Relaxed crystal structures

Cu2Pd3Te4 (Fd-3m), relaxed in r2SCAN+rVV10:
{"group": "Fd-3m", "origin": 2, "cell": {"a": 11.432}, "sites": [["Cu", "16c", 0, 0, 0], ["Pd", "8a", 0.125, 0.125, 0.125], ["Pd", "16d", 0.5, 0.5, 0.5], ["Te", "32e", 0.2601, 0.2601, 0.2601]]}

Cu2Pd3Te4 (P21/c), relaxed in r2SCAN+rVV10:
{"group": "P2_1/c", "cell": {"a": 6.228, "b": 10.069, "c": 6.577, "beta": 116.88}, "sites": [["Pd", "2d", 0.5, 0, 0.5], ["Pd", "4e", 0.2478, 0.1282, 0.0098], ["Te", "4e", 0.0357, 0.0566, 0.2695], ["Te", "4e", 0.5064, 0.315, 0.2921], ["Cu", "4e", 0.9243, 0.2032, 0.5446]]}

Cu2Pd3Te4 (R-3m), relaxed in r2SCAN+rVV10:
{"group": "R-3m", "cell": {"a": 4.176, "c": 36.929}, "sites": [["Pd", "3a", 0, 0, 0], ["Pd", "6c", 0, 0, 0.0776], ["Cu", "6c", 0, 0, 0.149], ["Te", "6c", 0, 0, 0.2171], ["Te", "6c", 0, 0, 0.3708]]}

Cu2Pd3Te4 (P-3m1), relaxed in r2SCAN+rVV10:
{"group": "P-3m1", "cell": {"a": 4.051, "c": 13.08}, "sites": [["Pd", "1a", 0, 0, 0], ["Te", "2d", "1/3", "2/3", 0.1043], ["Te", "2d", "1/3", "2/3", 0.7029], ["Pd", "2c", 0, 0, 0.3931], ["Cu", "2d", "1/3", "2/3", 0.4931]]}

Cu2Pd3Te4 (P-3m1), relaxed in r2SCAN+rVV10:
{"group": "P-3m1", "cell": {"a": 4.093, "c": 102.168}, "sites": [["Pd", "1a", 0, 0, 0], ["Pd", "2c", 0, 0, 0.0499], ["Pd", "2c", 0, 0, 0.0998], ["Pd", "2c", 0, 0, 0.1498], ["Pd", "2c", 0, 0, 0.1997], ["Pd", "2c", 0, 0, 0.2496], ["Pd", "2c", 0, 0, 0.2996], ["Pd", "2c", 0, 0, 0.3495], ["Te", "2d", "1/3", "2/3", 0.0132], ["Te", "2d", "1/3", "2/3", 0.0631], ["Te", "2d", "1/3", "2/3", 0.113], ["Te", "2d", "1/3", "2/3", 0.163], ["Te", "2d", "1/3", "2/3", 0.213], ["Te", "2d", "1/3", "2/3", 0.2629], ["Te", "2d", "1/3", "2/3", 0.3127], ["Te", "2d", "1/3", "2/3", 0.3627], ["Te", "2d", "1/3", "2/3", 0.9633], ["Te", "2d", "1/3", "2/3", 0.9134], ["Te", "2d", "1/3", "2/3", 0.8634], ["Te", "2d", "1/3", "2/3", 0.8135], ["Te", "2d", "1/3", "2/3", 0.7636], ["Te", "2d", "1/3", "2/3", 0.7136], ["Te", "2d", "1/3", "2/3", 0.6635], ["Te", "2d", "1/3", "2/3", 0.6117], ["Pd", "2c", 0, 0, 0.3996], ["Cu", "2d", "1/3", "2/3", 0.4094], ["Pd", "2d", "1/3", "2/3", 0.5832], ["Cu", "2c", 0, 0, 0.4255], ["Cu", "2d", "1/3", "2/3", 0.4338], ["Cu", "2d", "1/3", "2/3", 0.5587], ["Pd", "2c", 0, 0, 0.4501], ["Cu", "2d", "1/3", "2/3", 0.4586], ["Pd", "2d", "1/3", "2/3", 0.533], ["Cu", "2c", 0, 0, 0.4755], ["Cu", "2d", "1/3", "2/3", 0.4835], ["Cu", "2d", "1/3", "2/3", 0.5083], ["Pd", "1b", 0, 0, 0.5]]}

Cu2Pd3Te4 (P1), relaxed in r2SCAN+rVV10:
{"group": "P1", "cell": {"a": 6.583, "b": 6.394, "c": 6.652, "alpha": 60.21, "beta": 59.12, "gamma": 61.53}, "sites": [["Cu", "1a", 0.25, 0.5, 0], ["Cu", "1a", 0.0123, 0.2548, 0.4787], ["Pd", "1a", 0.4744, 0.0034, 0.2388], ["Pd", "1a", 0.498, 0.7544, -0.0233], ["Pd", "1a", -0.0056, 0.5066, 0.7284], ["Te", "1a", 0.0976, 0.127, 0.1188], ["Te", "1a", 0.4025, 0.3587, 0.3761], ["Te", "1a", 0.63, 0.6228, 0.5931], ["Te", "1a", 0.8855, 0.8807, 0.8699]]}

CuPd2Te2 (C2), relaxed in r2SCAN+rVV10:
{"group": "C2", "cell": {"a": 11.091, "b": 6.751, "c": 6.565, "beta": 122.9}, "sites": [["Cu", "4c", 0.1228, 0, 0.244], ["Pd", "2a", 0, 0.3584, 0], ["Pd", "2b", 0, 0.8636, 0.5], ["Pd", "4c", 0.1257, 0.4963, 0.7433], ["Te", "4c", 0.1311, 0.1169, 0.8642], ["Te", "4c", 0.1345, 0.6229, 0.3628]]}

Cu2Pd3Te4 (P4mm), relaxed in r2SCAN+rVV10:
{"group": "P4mm", "cell": {"a": 4.048, "c": 11.851}, "sites": [["Cu", "2c", 0.5, 0, 0], ["Pd", "2c", 0.5, 0, 0.5167], ["Te", "1a", 0, 0, 0.162], ["Te", "1b", 0.5, 0.5, 0.8652], ["Te", "1a", 0, 0, 0.6612], ["Te", "1b", 0.5, 0.5, 0.3722], ["Pd", "1b", 0.5, 0.5, 0.1484]]}

Cu2Pd3Te4 (P-3m1), relaxed in r2SCAN+rVV10:
{"group": "P-3m1", "cell": {"a": 4.092, "c": 100.63}, "sites": [["Pd", "1a", 0, 0, 0], ["Pd", "2c", 0, 0, 0.0289], ["Pd", "2c", 0, 0, 0.0578], ["Pd", "2c", 0, 0, 0.0868], ["Pd", "2c", 0, 0, 0.1157], ["Pd", "2c", 0, 0, 0.1449], ["Pd", "2c", 0, 0, 0.1953], ["Pd", "2c", 0, 0, 0.2459], ["Pd", "2c", 0, 0, 0.2967], ["Pd", "2c", 0, 0, 0.3474], ["Pd", "2c", 0, 0, 0.3976], ["Te", "2d", "1/3", "2/3", 0.0434], ["Te", "2d", "1/3", "2/3", 0.1013], ["Te", "2d", "1/3", "2/3", 0.1581], ["Te", "2d", "1/3", "2/3", 0.2086], ["Te", "2d", "1/3", "2/3", 0.2593], ["Te", "2d", "1/3", "2/3", 0.3101], ["Te", "2d", "1/3", "2/3", 0.3609], ["Te", "2d", "1/3", "2/3", 0.4132], ["Te", "2d", "1/3", "2/3", 0.9856], ["Te", "2d", "1/3", "2/3", 0.9277], ["Te", "2d", "1/3", "2/3", 0.8696], ["Te", "2d", "1/3", "2/3", 0.8182], ["Te", "2d", "1/3", "2/3", 0.7675], ["Te", "2d", "1/3", "2/3", 0.7167], ["Te", "2d", "1/3", "2/3", 0.6659], ["Te", "2d", "1/3", "2/3", 0.6155], ["Cu", "2c", 0, 0, 0.4251], ["Pd", "2d", "1/3", "2/3", 0.5651], ["Cu", "2d", "1/3", "2/3", 0.4434], ["Cu", "2c", 0, 0, 0.4505], ["Cu", "2d", "1/3", "2/3", 0.5402], ["Cu", "2d", "1/3", "2/3", 0.4672], ["Cu", "2c", 0, 0, 0.4747], ["Cu", "2d", "1/3", "2/3", 0.5161], ["Cu", "2d", "1/3", "2/3", 0.491], ["Pd", "1b", 0, 0, 0.5]]}

Cu2Pd3Te4 (Cm), relaxed in r2SCAN+rVV10:
{"group": "Cm", "cell": {"a": 13.965, "b": 8.195, "c": 7.942, "beta": 123.4}, "sites": [["Cu", "2a", 0, 0, 0], ["Cu", "2a", 0.1627, 0, 0.9488], ["Cu", "4b", 0.2788, 0.238, 0.1173], ["Pd", "2a", 0.1258, 0, 0.4162], ["Pd", "2a", 0.535, 0, 0.0992], ["Pd", "2a", 0.5353, 0, 0.6023], ["Pd", "2a", 0.8887, 0, 0.1791], ["Pd", "4b", 0.2984, 0.2497, 0.6003], ["Te", "2a", 0.2989, 0, 0.8274], ["Te", "2a", 0.3028, 0, 0.3711], ["Te", "2a", 0.7654, 0, 0.7814], ["Te", "2a", 0.7668, 0, 0.3536], ["Te", "4b", 0.0116, 0.2776, 0.325], ["Te", "4b", 0.0478, 0.2667, 0.8681]]}

Cu4Pd5Te8 (R3m), no spin, relaxed in r2SCAN+rVV10:
{"group": "R3m", "cell": {"a": 7.952, "c": 19.836}, "sites": [["Cu", "3a", 0, 0, 0], ["Cu", "9b", 0.1628, 0.8372, 0.9506], ["Pd", "3a", 0, 0, 0.2341], ["Pd", "3a", 0, 0, 0.6099], ["Pd", "9b", 0.1695, 0.8305, 0.4461], ["Te", "3a", 0, 0, 0.3694], ["Te", "3a", 0, 0, 0.8636], ["Te", "9b", 0.1535, 0.8465, 0.697], ["Te", "9b", 0.1807, 0.8193, 0.1905]]}

Cu2Pd3Te4 (P-3m1), relaxed in r2SCAN+rVV10:
{"group": "P-3m1", "cell": {"a": 4.086, "c": 50.308}, "sites": [["Cu", "2c", 0, 0, 0.0239], ["Cu", "2d", "1/3", "2/3", 0.0063], ["Cu", "2d", "1/3", "2/3", 0.0536], ["Cu", "2d", "1/3", "2/3", 0.9575], ["Pd", "2c", 0, 0, 0.0749], ["Pd", "2c", 0, 0, 0.1315], ["Pd", "2c", 0, 0, 0.1895], ["Pd", "2c", 0, 0, 0.2896], ["Pd", "2c", 0, 0, 0.3486], ["Pd", "2c", 0, 0, 0.4493], ["Te", "2d", "1/3", "2/3", 0.1605], ["Te", "2d", "1/3", "2/3", 0.2631], ["Te", "2d", "1/3", "2/3", 0.375], ["Te", "2d", "1/3", "2/3", 0.476], ["Te", "2d", "1/3", "2/3", 0.5778], ["Te", "2d", "1/3", "2/3", 0.6811], ["Te", "2d", "1/3", "2/3", 0.7838], ["Te", "2d", "1/3", "2/3", 0.8992]]}
